Relaxed structures from a DFT study of these cases:
- the reaction HfCl4 → HfCl3* + Cl* at a full inhibitor layer of (dimethylamino)trimethylsilane (bound by SiMe3(NMe2) + H* → SiC3H9* + C2H7N; 2.5 per nm²), less one molecule per cell, on amorphous HfO2 with 6.7 OH per nm²
- HfCl4 adsorbed on a full inhibitor layer of (dimethylamino)trimethylsilane (bound by SiMe3(NMe2) + H* → SiC3H9* + C2H7N; 2.5 per nm²), less one molecule per cell, on amorphous HfO2 with 6.7 OH per nm²
- the reaction O-H* + HfCl4 → O-HfCl3* + HCl at a full inhibitor layer of (dimethylamino)trimethylsilane (bound by SiMe3(NMe2) + H* → SiC3H9* + C2H7N; 2.5 per nm²), less one molecule per cell, on amorphous HfO2 with 6.7 OH per nm²
- the reaction O-[C3H9Si]* + HfCl4 → O-HfCl3* + [C3H9Si]Cl at a full inhibitor layer of (dimethylamino)trimethylsilane (bound by SiMe3(NMe2) + H* → SiC3H9* + C2H7N; 2.5 per nm²), less one molecule per cell, on amorphous HfO2 with 6.7 OH per nm²
- the reaction HfCl4 → HfCl3* + Cl* at a full inhibitor layer of (dimethylamino)trimethylsilane (bound by SiMe3(NMe2) + H* → SiC3H9* + C2H7N; 2.5 per nm²) on amorphous HfO2 with 6.7 OH per nm²
- HfCl4 adsorbed on a full inhibitor layer of (dimethylamino)trimethylsilane (bound by SiMe3(NMe2) + H* → SiC3H9* + C2H7N; 2.5 per nm²) on amorphous HfO2 with 6.7 OH per nm²
- the reaction O-H* + HfCl4 → O-HfCl3* + HCl at a full inhibitor layer of (dimethylamino)trimethylsilane (bound by SiMe3(NMe2) + H* → SiC3H9* + C2H7N; 2.5 per nm²) on amorphous HfO2 with 6.7 OH per nm²
- the reaction O-[C3H9Si]* + HfCl4 → O-HfCl3* + [C3H9Si]Cl at a full inhibitor layer of (dimethylamino)trimethylsilane (bound by SiMe3(NMe2) + H* → SiC3H9* + C2H7N; 2.5 per nm²) on amorphous HfO2 with 6.7 OH per nm²

They can include metastable forms and reference structures, such as a clean host or a free molecule. Learned potentials proposed many of the starting structures, and made any amorphous part.

A slab (C9H38Hf28O63Si3), relaxed in r2SCAN+rVV10 with the first 49 atoms held:
141
Lattice="11.0452 0 0 -0.3012 10.8186 0 0 0 30" pbc="T T F"
H 3.936 6.808 6
O 4.147 7.473 6.655
H 0.503 1.544 7.021
H 2.618 3.776 7.005
O 1.034 0.885 7.479
O 1.971 3.436 7.627
H 6.892 8.544 7.691
O 1.544 9.102 7.87
O 9.528 8.735 8.066
Hf 3.057 7.979 8.209
H 4.377 10.627 8.22
O 2.018 6.307 8.3
O 4.565 9.685 8.312
O 6.901 8.257 8.61
Hf -0.088 9.996 8.559
O 10.165 4.413 8.75
Hf 2.333 1.742 8.914
O 4.261 1.958 8.916
Hf 1.026 4.792 8.981
H 6.879 6.044 8.958
O 9.872 0.572 9.287
O 6.962 5.309 9.578
O 7.571 2.533 9.751
Hf 8.725 8.243 9.782
O 1.72 0.124 9.932
Hf 5.617 9.168 10.042
O 1.548 3.061 10.13
Hf 8.717 4.309 10.109
O 3.958 7.954 10.117
Hf 5.618 2.347 10.356
O 9.403 6.454 10.389
O 10.53 9.066 10.431
O 5.564 0.263 10.567
Hf 8.797 1.012 10.78
O 7.66 9.826 10.836
O 0.983 5.385 10.872
O 5.046 4.194 10.951
O 6.887 7.56 10.973
O 9.74 2.813 11.216
Hf 6.206 5.764 11.69
O 1.466 8.172 11.661
Hf 0.733 10.249 11.7
Hf -0.152 6.857 11.828
Hf 0.517 3.438 11.92
O 7.726 4.499 11.956
O 4.279 2.079 12.061
O 6.846 1.814 12.203
Hf 3.387 7.977 12.179
O 5.192 9.052 12.168
O 9.957 0.189 12.267
O 0.986 1.495 12.363
O 4.188 6.14 12.356
Hf 5.149 0.308 12.639
O 10.293 5.047 12.592
O 2.774 10.198 12.565
Hf 7.383 8.702 12.748
O 9.394 8.121 12.808
Hf 4.068 3.973 12.864
O 2.077 4.02 13.163
O 6.814 6.836 13.409
O 6.711 10.472 13.468
Hf 7.447 3.151 13.569
O 5.826 4.361 13.659
O 0.421 9.914 13.739
O 0.362 6.896 13.925
Hf 10.773 1.076 14.007
O -0.046 3.172 14.235
O 8.846 1.748 14.316
O 3.034 8.123 14.258
O 4.488 0.004 14.556
Hf 10.268 5.16 14.571
O 3.865 2.765 14.795
O 8.326 4.672 14.758
Hf 10.103 8.586 14.763
Hf 2.227 10.095 14.763
O 7.841 8.707 14.898
O 6.491 1.884 14.966
Hf 7.862 0.152 15.147
O 1.546 1.24 15.099
Hf 1.914 3.364 15.134
O 3.305 5.268 15.095
Hf 7.364 6.478 15.262
Hf 1.921 6.822 15.374
O 9.568 10.502 15.394
O 9.39 6.813 15.616
H 4.875 7.591 15.576
O 0.798 5.085 15.798
Hf 4.836 1.454 15.931
O 0.966 8.628 15.858
O 5.438 6.947 16.027
O 6.554 5.033 16.622
H 6.967 4.172 16.73
O 3.06 10.814 16.693
O 6.566 0.103 16.791
Hf 4.429 5.091 16.815
O 2.623 3.655 17.137
H 10.443 3.278 17.202
O 2.96 6.687 17.165
H 2.704 0.163 17.375
H 0.167 1.686 17.361
O 5.138 2.956 17.378
H 8.178 8.688 17.738
C 0.006 2.649 17.858
H 6.552 8.005 17.949
H 2.896 7.069 18.042
H 4.846 2.93 18.295
Si 1.597 3.467 18.421
C 7.271 8.725 18.35
Si 6.55 10.443 18.356
H 9.041 0.74 18.525
H 0.681 5.759 18.587
H 10.452 2.457 18.752
O 4.571 5.309 18.799
H 4.214 9.832 18.924
H 7.747 1.843 19.002
H 7.665 5.996 19.036
C 8.098 0.81 19.074
H 2.496 1.287 19.249
H 4.831 0.708 19.29
C 1.173 5.067 19.274
C 4.96 10.522 19.322
H 7.522 4.274 19.371
H 7.546 8.41 19.36
C 2.378 2.296 19.654
H 2.067 5.545 19.679
C 7.31 5.271 19.768
H 3.357 2.642 19.987
H 8.313 0.597 20.124
H 0.486 4.871 20.103
Si 5.484 5.45 20.143
H 5.256 7.913 20.213
H 5.132 10.28 20.373
H 1.753 2.209 20.547
H 7.9 5.393 20.681
C 5.129 7.106 20.934
H 5.316 3.111 21.027
H 4.099 7.148 21.3
C 5.064 4.113 21.388
H 4.008 4.118 21.665
H 5.79 7.306 21.782
H 5.645 4.274 22.301

A slab (C9Cl4H38Hf29O63Si3), relaxed in r2SCAN+rVV10 with the first 49 atoms held:
146
Lattice="11.0452 0 0 -0.3012 10.8186 0 0 0 32.5" pbc="T T F"
H 3.936 6.808 6
O 4.147 7.473 6.655
H 0.503 1.544 7.021
H 2.618 3.776 7.005
O 1.034 0.885 7.479
O 1.971 3.436 7.627
H 6.892 8.544 7.691
O 1.544 9.102 7.869
O 9.528 8.735 8.066
Hf 3.057 7.979 8.209
H 4.377 10.627 8.22
O 2.018 6.307 8.3
O 4.565 9.685 8.312
O 6.901 8.257 8.61
Hf -0.088 9.996 8.559
O 10.165 4.413 8.75
Hf 2.333 1.742 8.914
O 4.261 1.958 8.916
Hf 1.026 4.792 8.981
H 6.879 6.044 8.958
O 9.872 0.572 9.287
O 6.962 5.309 9.578
O 7.571 2.533 9.751
Hf 8.725 8.243 9.782
O 1.72 0.124 9.932
Hf 5.617 9.168 10.042
O 1.548 3.061 10.13
Hf 8.717 4.309 10.109
O 3.958 7.954 10.117
Hf 5.618 2.347 10.356
O 9.403 6.454 10.389
O 10.53 9.066 10.431
O 5.564 0.263 10.567
Hf 8.797 1.012 10.78
O 7.66 9.826 10.836
O 0.983 5.385 10.872
O 5.046 4.194 10.951
O 6.887 7.56 10.973
O 9.74 2.813 11.216
Hf 6.206 5.764 11.69
O 1.466 8.172 11.661
Hf 0.733 10.249 11.7
Hf -0.152 6.857 11.828
Hf 0.517 3.438 11.92
O 7.726 4.499 11.956
O 4.279 2.079 12.061
O 6.846 1.814 12.203
Hf 3.387 7.977 12.179
O 5.192 9.052 12.168
O 10.033 0.187 12.224
O 1.041 1.492 12.355
O 4.179 6.091 12.356
O 2.818 10.206 12.53
Hf 5.183 0.306 12.631
O 10.336 5.064 12.636
O 9.332 8.118 12.726
Hf 7.331 8.726 12.761
Hf 4.123 3.975 12.889
O 2.161 4.003 13.177
O 6.66 6.92 13.397
Hf 7.557 3.062 13.522
O 6.664 10.527 13.476
O 5.942 4.483 13.709
O 0.431 9.863 13.785
Hf 10.838 1.051 14.007
O 0.274 7.014 14.07
O 8.899 1.667 14.164
O 0.003 3.146 14.2
O 2.922 8.054 14.15
O 4.501 0.112 14.604
Hf 10.211 5.169 14.611
Hf 2.297 10.2 14.619
Hf 9.863 8.557 14.749
O 7.866 8.953 14.816
O 6.538 1.953 14.922
O 8.427 4.279 14.905
O 3.985 2.984 15.023
Hf 7.053 5.872 15.045
O 1.68 1.27 15.076
O 8.895 6.668 15.097
Hf 7.926 0.177 15.165
Hf 1.898 3.423 15.17
O 3.199 5.384 15.305
O 9.637 10.564 15.412
Hf 1.876 6.901 15.491
O 0.749 5.079 15.788
Hf 4.971 1.468 16.018
O 1.779 8.98 16.108
O 5.499 6.527 16.186
H 6.89 3.542 16.442
O 6.413 4.377 16.465
H 5.206 7.413 16.469
Hf 4.406 4.7 16.82
O 6.712 0.412 16.883
O 3.439 0.281 17.073
H 0.105 2.105 17.073
Cl 10.534 7.751 17.063
H 2.642 0.818 17.234
O 2.525 3.689 17.207
O 2.511 7.108 17.495
H 10.342 3.623 17.567
H 8.52 2.52 17.735
O 4.891 2.72 17.671
Cl 4.875 8.883 17.844
C -0.037 2.82 17.89
Hf 2.455 9.18 17.982
H 9.083 10.166 17.956
H 2.958 6.551 18.16
H 4.288 2.524 18.398
H 7.101 6.885 18.37
Si 7.256 0.522 18.493
Si 1.527 3.584 18.547
Cl 0.646 10.697 18.543
C 7.901 2.265 18.596
H 7.061 2.956 18.625
H 7.675 5.225 18.569
O 4.399 5.434 18.648
H 7.848 9.052 18.551
H 10.51 2.256 18.675
H 0.528 5.867 18.699
C 8.268 10.052 18.675
C 7.205 6.064 19.084
C 1.032 5.17 19.367
H 4.964 0.683 19.525
H 2.785 1.618 19.546
H 8.498 2.439 19.494
H 8.728 10.096 19.665
C 5.959 0.353 19.826
C 2.442 2.608 19.848
Si 5.551 5.638 19.847
H 1.849 5.693 19.865
H 7.891 6.4 19.866
H 0.314 4.893 20.149
H 3.286 3.201 20.21
H 5.688 3.151 20.247
H 5.564 10.148 20.184
Cl 2.322 8.471 20.264
H 5.06 7.955 20.626
H 6.267 0.98 20.668
H 1.783 2.449 20.705
C 5.697 4.06 20.846
C 5.123 6.964 21.071
H 6.641 4.075 21.398
H 4.895 3.987 21.584
H 4.181 6.773 21.584
H 5.919 6.974 21.823

A slab (C9Cl4H38Hf29O63Si3), relaxed in r2SCAN+rVV10 with the first 49 atoms held:
146
Lattice="11.0452 0 0 -0.3012 10.8186 0 0 0 32.5" pbc="T T F"
H 3.936 6.808 6
O 4.147 7.473 6.655
H 0.503 1.544 7.021
H 2.618 3.776 7.005
O 1.034 0.885 7.479
O 1.971 3.436 7.627
H 6.892 8.544 7.691
O 1.544 9.102 7.869
O 9.528 8.735 8.066
Hf 3.057 7.979 8.209
H 4.377 10.627 8.22
O 2.018 6.307 8.3
O 4.565 9.685 8.312
O 6.901 8.257 8.61
Hf -0.088 9.996 8.559
O 10.165 4.413 8.75
Hf 2.333 1.742 8.914
O 4.261 1.958 8.916
Hf 1.026 4.792 8.981
H 6.879 6.044 8.958
O 9.872 0.572 9.287
O 6.962 5.309 9.578
O 7.571 2.533 9.751
Hf 8.725 8.243 9.782
O 1.72 0.124 9.932
Hf 5.617 9.168 10.042
O 1.548 3.061 10.13
Hf 8.717 4.309 10.109
O 3.958 7.954 10.117
Hf 5.618 2.347 10.356
O 9.403 6.454 10.389
O 10.53 9.066 10.431
O 5.564 0.263 10.567
Hf 8.797 1.012 10.78
O 7.66 9.826 10.836
O 0.983 5.385 10.872
O 5.046 4.194 10.951
O 6.887 7.56 10.973
O 9.74 2.813 11.216
Hf 6.206 5.764 11.69
O 1.466 8.172 11.661
Hf 0.733 10.249 11.7
Hf -0.152 6.857 11.828
Hf 0.517 3.438 11.92
O 7.726 4.499 11.956
O 4.279 2.079 12.061
O 6.846 1.814 12.203
Hf 3.387 7.977 12.179
O 5.192 9.052 12.168
O 10.033 0.19 12.224
O 1.045 1.493 12.347
O 4.183 6.088 12.36
O 2.826 10.192 12.518
Hf 5.195 0.317 12.648
O 10.337 5.065 12.634
O 9.326 8.112 12.717
Hf 7.32 8.719 12.767
Hf 4.131 3.968 12.88
O 2.177 4.011 13.183
O 6.644 6.917 13.414
Hf 7.554 3.063 13.519
O 6.662 10.519 13.478
O 5.942 4.482 13.715
O 0.425 9.855 13.774
Hf 10.845 1.056 14.003
O 0.273 7.011 14.079
O 8.904 1.676 14.17
O 0.006 3.15 14.187
O 2.884 8.041 14.159
O 4.456 0.168 14.608
Hf 10.207 5.176 14.614
Hf 2.289 10.198 14.596
Hf 9.855 8.554 14.727
O 6.477 1.923 14.811
O 7.873 8.963 14.815
O 8.427 4.266 14.917
O 1.684 1.27 15.047
O 4.002 3.021 15.08
Hf 7.043 5.839 15.057
O 8.876 6.664 15.086
Hf 7.947 0.193 15.158
Hf 1.892 3.431 15.174
O 3.15 5.412 15.413
O 9.654 10.565 15.399
Hf 1.846 6.948 15.562
O 0.723 5.068 15.813
Hf 5.005 1.484 16.037
O 5.496 6.455 16.244
O 1.834 9.054 16.155
H 5.139 7.363 16.291
O 6.429 4.367 16.523
H 6.947 3.566 16.632
O 6.92 0.722 16.906
Hf 4.389 4.656 16.855
H 10.55 2.822 17.031
Cl 10.582 7.734 17.003
Cl 5.023 9.177 17.084
O 3.397 0.432 17.177
H 0.495 1.363 17.211
O 2.487 3.557 17.204
H 2.612 0.989 17.281
O 2.567 7.215 17.587
C 0.113 2.24 17.735
O 4.926 2.72 17.714
H 8.628 2.951 17.84
H 9.324 10.432 17.895
Hf 2.691 9.278 17.978
H 3.026 6.58 18.179
H 4.299 2.483 18.407
H 0.104 5.416 18.381
Si 7.496 0.814 18.494
H 10.491 1.86 18.505
Si 1.437 3.325 18.482
H 8.038 9.355 18.455
C 8.507 10.333 18.611
C 8.051 2.587 18.691
O 4.188 5.333 18.689
H 7.166 3.213 18.795
Cl 0.776 10.205 19.037
C 0.666 4.876 19.143
H 7.056 6.376 19.435
H 5.886 7.704 19.447
H 5.232 0.842 19.604
H 2.854 1.548 19.601
H 8.661 2.731 19.586
H 1.4 5.558 19.573
H 8.959 10.313 19.605
C 6.228 0.443 19.793
C 2.358 2.484 19.871
H -0.029 4.604 19.945
H 5.82 10.189 19.942
C 6.227 6.825 19.993
Si 4.883 5.551 20.197
Cl 3.549 8.917 20.192
H 3.089 3.165 20.311
H 5.343 3.062 20.438
H 6.574 0.879 20.736
H 1.652 2.217 20.662
H 6.787 4.022 20.73
C 5.706 3.997 20.863
H 6.619 7.154 20.959
H 2.762 6.604 21.08
C 3.528 5.916 21.431
H 3.048 4.982 21.736
H 5.513 3.95 21.939
H 3.969 6.359 22.329

A slab (C9H38Hf28O63Si3), relaxed in r2SCAN+rVV10 with the first 49 atoms held:
141
Lattice="11.0452 0 0 -0.3012 10.8186 0 0 0 30" pbc="T T F"
H 3.936 6.808 6
O 4.147 7.473 6.655
H 0.503 1.544 7.021
H 2.618 3.776 7.005
O 1.034 0.885 7.479
O 1.971 3.436 7.627
H 6.892 8.544 7.691
O 1.544 9.102 7.87
O 9.528 8.735 8.066
Hf 3.057 7.979 8.209
H 4.377 10.627 8.22
O 2.018 6.307 8.3
O 4.565 9.685 8.312
O 6.901 8.257 8.61
Hf -0.088 9.996 8.559
O 10.165 4.413 8.75
Hf 2.333 1.742 8.914
O 4.261 1.958 8.916
Hf 1.026 4.792 8.981
H 6.879 6.044 8.958
O 9.872 0.572 9.287
O 6.962 5.309 9.578
O 7.571 2.533 9.751
Hf 8.725 8.243 9.782
O 1.72 0.124 9.932
Hf 5.617 9.168 10.042
O 1.548 3.061 10.13
Hf 8.717 4.309 10.109
O 3.958 7.954 10.117
Hf 5.618 2.347 10.356
O 9.403 6.454 10.389
O 10.53 9.066 10.431
O 5.564 0.263 10.567
Hf 8.797 1.012 10.78
O 7.66 9.826 10.836
O 0.983 5.385 10.872
O 5.046 4.194 10.951
O 6.887 7.56 10.973
O 9.74 2.813 11.216
Hf 6.206 5.764 11.69
O 1.466 8.172 11.661
Hf 0.733 10.249 11.7
Hf -0.152 6.857 11.828
Hf 0.517 3.438 11.92
O 7.726 4.499 11.956
O 4.279 2.079 12.061
O 6.846 1.814 12.203
Hf 3.387 7.977 12.179
O 5.192 9.052 12.168
O 9.964 0.184 12.263
O 0.996 1.493 12.348
O 4.172 6.122 12.346
Hf 5.181 0.307 12.646
O 10.283 5.043 12.592
O 2.784 10.195 12.571
Hf 4.038 3.955 12.81
O 9.401 8.105 12.806
Hf 7.375 8.683 12.758
O 2.067 4.014 13.151
O 6.74 6.884 13.475
O 6.717 10.459 13.487
Hf 7.481 3.151 13.581
O 5.803 4.318 13.599
O 0.44 9.911 13.73
O 0.388 6.876 13.914
Hf 10.778 1.069 13.99
O -0.065 3.159 14.198
O 2.995 8.102 14.244
O 8.849 1.749 14.317
O 4.505 0.002 14.559
Hf 10.235 5.157 14.576
O 3.853 2.786 14.827
O 8.289 4.701 14.842
Hf 10.138 8.612 14.753
Hf 2.25 10.079 14.756
O 6.468 1.876 14.909
O 7.917 8.752 14.884
H 5.731 4.905 14.951
O 1.546 1.233 15.076
Hf 1.862 3.343 15.103
Hf 7.888 0.157 15.162
O 3.204 5.223 15.151
Hf 7.46 6.66 15.397
Hf 1.895 6.821 15.375
O 9.606 10.531 15.386
O 9.496 6.839 15.614
O 0.752 5.035 15.815
Hf 4.836 1.458 15.92
O 5.83 5.345 15.872
O 0.983 8.642 15.866
O 3.38 0.001 16.687
O 6.668 0.261 16.85
Hf 4.164 4.867 16.928
O 2.534 3.443 17.163
O 2.91 6.611 17.215
O 6.914 7.372 17.158
H 0.108 1.438 17.254
H 10.391 3.043 17.256
H 2.738 0.163 17.384
O 5.11 2.964 17.413
H 6.332 6.866 17.736
C -0.056 2.342 17.847
H 5.987 3.073 17.796
H 2.949 7.139 18.016
H 8.363 8.907 17.986
H 9.209 10.474 18.035
Si 6.765 10.734 18.434
Si 1.542 3.095 18.457
C 8.415 9.875 18.489
H 5.248 8.823 18.579
H 10.388 2.057 18.716
H 0.675 5.38 18.733
O 4.889 5.54 18.663
H 7.839 2.26 18.833
H 4.448 10.296 19.145
C 5.385 9.734 19.166
H 2.189 0.819 19.278
C 7.218 1.534 19.369
C 1.193 4.669 19.381
H 3.498 1.987 19.517
H 8.7 9.695 19.53
C 2.415 1.853 19.556
H 6.241 1.982 19.563
H 2.118 5.139 19.723
H 7.046 7.456 19.898
H 7.629 5.807 20.072
Si 5.163 5.848 20.249
H 3.717 7.901 20.248
H 5.589 9.456 20.202
H 7.692 1.367 20.341
H 0.57 4.482 20.26
C 6.893 6.525 20.447
H 2.102 1.966 20.597
C 3.895 7.058 20.919
H 5.797 3.562 21.011
H 4.047 3.793 21.096
H 2.936 6.573 21.115
C 5.012 4.28 21.254
H 7.118 6.71 21.501
H 4.24 7.478 21.868
H 5.093 4.506 22.322

A slab (C9Cl4H38Hf29O63Si3), relaxed in r2SCAN+rVV10 with the first 49 atoms held:
146
Lattice="11.0452 0 0 -0.3012 10.8186 0 0 0 32.5" pbc="T T F"
H 3.936 6.808 6
O 4.147 7.473 6.655
H 0.503 1.544 7.021
H 2.618 3.776 7.005
O 1.034 0.885 7.479
O 1.971 3.436 7.627
H 6.892 8.544 7.691
O 1.544 9.102 7.869
O 9.528 8.735 8.066
Hf 3.057 7.979 8.209
H 4.377 10.627 8.22
O 2.018 6.307 8.3
O 4.565 9.685 8.312
O 6.901 8.257 8.61
Hf -0.088 9.996 8.559
O 10.165 4.413 8.75
Hf 2.333 1.742 8.914
O 4.261 1.958 8.916
Hf 1.026 4.792 8.981
H 6.879 6.044 8.958
O 9.872 0.572 9.287
O 6.962 5.309 9.578
O 7.571 2.533 9.751
Hf 8.725 8.243 9.782
O 1.72 0.124 9.932
Hf 5.617 9.168 10.042
O 1.548 3.061 10.13
Hf 8.717 4.309 10.109
O 3.958 7.954 10.117
Hf 5.618 2.347 10.356
O 9.403 6.454 10.389
O 10.53 9.066 10.431
O 5.564 0.263 10.567
Hf 8.797 1.012 10.78
O 7.66 9.826 10.836
O 0.983 5.385 10.872
O 5.046 4.194 10.951
O 6.887 7.56 10.973
O 9.74 2.813 11.216
Hf 6.206 5.764 11.69
O 1.466 8.172 11.661
Hf 0.733 10.249 11.7
Hf -0.152 6.857 11.828
Hf 0.517 3.438 11.92
O 7.726 4.499 11.956
O 4.279 2.079 12.061
O 6.846 1.814 12.203
Hf 3.387 7.977 12.179
O 5.192 9.052 12.168
O 9.962 0.187 12.259
O 0.995 1.493 12.35
O 4.182 6.13 12.351
Hf 5.179 0.31 12.649
O 10.278 5.048 12.583
O 2.778 10.196 12.563
Hf 4.035 3.954 12.82
O 9.394 8.112 12.835
Hf 7.376 8.672 12.768
O 2.063 4.037 13.147
O 6.786 6.847 13.465
O 6.736 10.452 13.491
Hf 7.461 3.159 13.571
O 5.797 4.345 13.614
O 0.432 9.908 13.73
O 0.403 6.872 13.911
Hf 10.765 1.073 13.984
O -0.064 3.166 14.179
O 8.846 1.781 14.325
O 2.999 8.102 14.25
O 4.196 10.802 14.547
Hf 10.267 5.157 14.563
Hf 2.244 10.08 14.749
O 3.833 2.771 14.781
O 8.29 4.744 14.804
Hf 10.155 8.613 14.769
O 6.454 1.884 14.875
H 5.637 5.089 14.945
O 7.85 8.687 14.962
O 1.515 1.231 15.075
Hf 1.866 3.33 15.102
Hf 7.86 0.202 15.163
O 3.235 5.223 15.165
Hf 7.502 6.59 15.366
Hf 1.918 6.802 15.393
O 9.567 10.517 15.356
O 9.527 6.833 15.623
O 0.779 5.046 15.786
Hf 4.826 1.457 15.915
O 5.776 5.513 15.863
O 0.983 8.636 15.865
H 5.401 8.34 16.507
O 3.335 0.056 16.661
O 6.539 0.255 16.767
H 10.73 2.102 16.929
Hf 4.157 4.839 16.974
O 2.487 3.441 17.155
H 2.689 0.278 17.338
O 2.847 6.518 17.292
O 5.047 2.945 17.375
H 10.24 3.747 17.434
O 7.537 6.663 17.543
C 5.156 8.654 17.529
H 4.149 9.074 17.475
H 8.57 9.258 17.544
C 10.747 2.834 17.744
H 8.449 6.917 17.772
H 5.893 3.02 17.877
H 2.872 7.069 18.078
Si 6.255 10.04 18.098
H 5.135 7.783 18.174
Si 1.422 3.104 18.405
C 8.067 9.71 18.402
H 10.148 2.403 18.551
O 5.14 5.465 18.605
H 8.565 10.664 18.604
H 1.448 0.634 18.672
Cl 7.576 3.446 18.86
C 1.883 1.481 19.217
H 1.061 5.414 19.158
H 4.765 0.373 19.339
H 2.957 1.333 19.328
Hf 6.909 5.779 19.318
H 8.231 9.061 19.263
C 5.815 0.14 19.531
C 1.501 4.52 19.603
H 6.346 1.077 19.708
H 2.53 4.745 19.894
Cl 9.308 6.227 19.887
H 1.445 1.437 20.218
H 4.362 3.143 20.355
H 5.559 10.354 20.438
H 0.932 4.304 20.511
Cl 6.227 7.642 20.689
H 3.806 6.124 21.335
C 4.242 2.861 21.404
H 4.802 1.939 21.566
H 3.184 2.656 21.581
Cl 6.827 4.611 21.893
C 3.843 5.769 22.365
Si 4.83 4.214 22.519
H 2.819 5.577 22.699
H 4.263 6.571 22.974
C 5.021 3.665 24.281
H 5.648 2.775 24.354
H 4.042 3.424 24.704
H 5.467 4.45 24.893

A slab (C6Cl3H29Hf29O63Si2), relaxed in r2SCAN+rVV10 with the first 49 atoms held:
132
Lattice="11.0452 0 0 -0.3012 10.8186 0 0 0 32.5" pbc="T T F"
H 3.936 6.808 6
O 4.147 7.473 6.655
H 0.503 1.544 7.021
H 2.618 3.776 7.005
O 1.034 0.885 7.479
O 1.971 3.436 7.627
H 6.892 8.544 7.691
O 1.544 9.102 7.869
O 9.528 8.735 8.066
Hf 3.057 7.979 8.209
H 4.377 10.627 8.22
O 2.018 6.307 8.3
O 4.565 9.685 8.312
O 6.901 8.257 8.61
Hf -0.088 9.996 8.559
O 10.165 4.413 8.75
Hf 2.333 1.742 8.914
O 4.261 1.958 8.916
Hf 1.026 4.792 8.981
H 6.879 6.044 8.958
O 9.872 0.572 9.287
O 6.962 5.309 9.578
O 7.571 2.533 9.751
Hf 8.725 8.243 9.782
O 1.72 0.124 9.932
Hf 5.617 9.168 10.042
O 1.548 3.061 10.13
Hf 8.717 4.309 10.109
O 3.958 7.954 10.117
Hf 5.618 2.347 10.356
O 9.403 6.454 10.389
O 10.53 9.066 10.431
O 5.564 0.263 10.567
Hf 8.797 1.012 10.78
O 7.66 9.826 10.836
O 0.983 5.385 10.872
O 5.046 4.194 10.951
O 6.887 7.56 10.973
O 9.74 2.813 11.216
Hf 6.206 5.764 11.69
O 1.466 8.172 11.661
Hf 0.733 10.249 11.7
Hf -0.152 6.857 11.828
Hf 0.517 3.438 11.92
O 7.726 4.499 11.956
O 4.279 2.079 12.061
O 6.846 1.814 12.203
Hf 3.387 7.977 12.179
O 5.192 9.052 12.168
O 9.954 0.184 12.264
O 0.987 1.489 12.349
O 4.179 6.128 12.349
O 10.28 5.046 12.582
O 2.782 10.198 12.565
Hf 5.179 0.308 12.652
Hf 4.032 3.961 12.818
O 9.399 8.115 12.834
Hf 7.381 8.679 12.761
O 2.064 3.994 13.149
O 6.788 6.854 13.448
O 6.734 10.452 13.495
Hf 7.469 3.148 13.575
O 5.802 4.333 13.601
O 0.436 9.913 13.73
O 0.41 6.867 13.904
Hf 10.765 1.072 13.99
O -0.069 3.164 14.195
O 3.006 8.111 14.247
O 8.843 1.766 14.331
O 4.499 -0.001 14.556
Hf 10.273 5.155 14.565
Hf 2.25 10.083 14.747
O 3.858 2.799 14.848
O 8.298 4.735 14.804
Hf 10.166 8.616 14.772
O 6.466 1.872 14.897
H 5.665 5.097 14.867
O 7.849 8.694 14.96
O 1.523 1.237 15.074
Hf 1.865 3.331 15.121
O 3.223 5.228 15.097
Hf 7.858 0.182 15.174
Hf 7.513 6.601 15.342
Hf 1.925 6.803 15.383
O 9.57 10.513 15.367
O 9.537 6.836 15.613
O 0.777 5.042 15.802
O 5.786 5.533 15.789
Hf 4.839 1.454 15.945
O 0.985 8.639 15.856
O 3.323 0.06 16.673
O 6.541 0.213 16.8
Hf 4.191 4.831 16.893
H 5.339 8.12 16.958
O 2.513 3.471 17.163
O 2.913 6.534 17.226
H 2.64 0.302 17.307
H 10.995 1.711 17.337
O 5.12 2.953 17.387
H 10.357 3.376 17.393
O 7.496 6.727 17.487
H 8.403 6.989 17.732
H 4.11 9.139 17.695
H 8.551 9.275 17.702
C 10.917 2.618 17.947
C 5.094 8.69 17.855
H 5.835 3.003 18.047
H 2.983 7.068 18.021
Si 6.24 10.106 18.206
Si 1.542 3.237 18.515
O 5.162 5.519 18.473
C 8.032 9.734 18.548
H 5.017 7.997 18.693
H 10.315 2.368 18.826
H 8.549 10.672 18.777
H 0.951 5.612 18.89
H 2.374 0.949 19.193
Hf 6.88 5.827 19.279
H 4.792 0.554 19.409
H 8.165 9.074 19.409
Cl 7.382 3.5 19.516
C 1.426 4.821 19.469
C 5.809 0.222 19.629
C 2.339 1.958 19.613
H 2.416 5.16 19.793
Cl 9.262 6.405 19.756
H 6.396 1.088 19.936
H 3.36 2.25 19.869
H 0.822 4.673 20.368
H 1.777 1.886 20.547
H 5.445 10.36 20.483
Cl 6.088 7.02 21.148
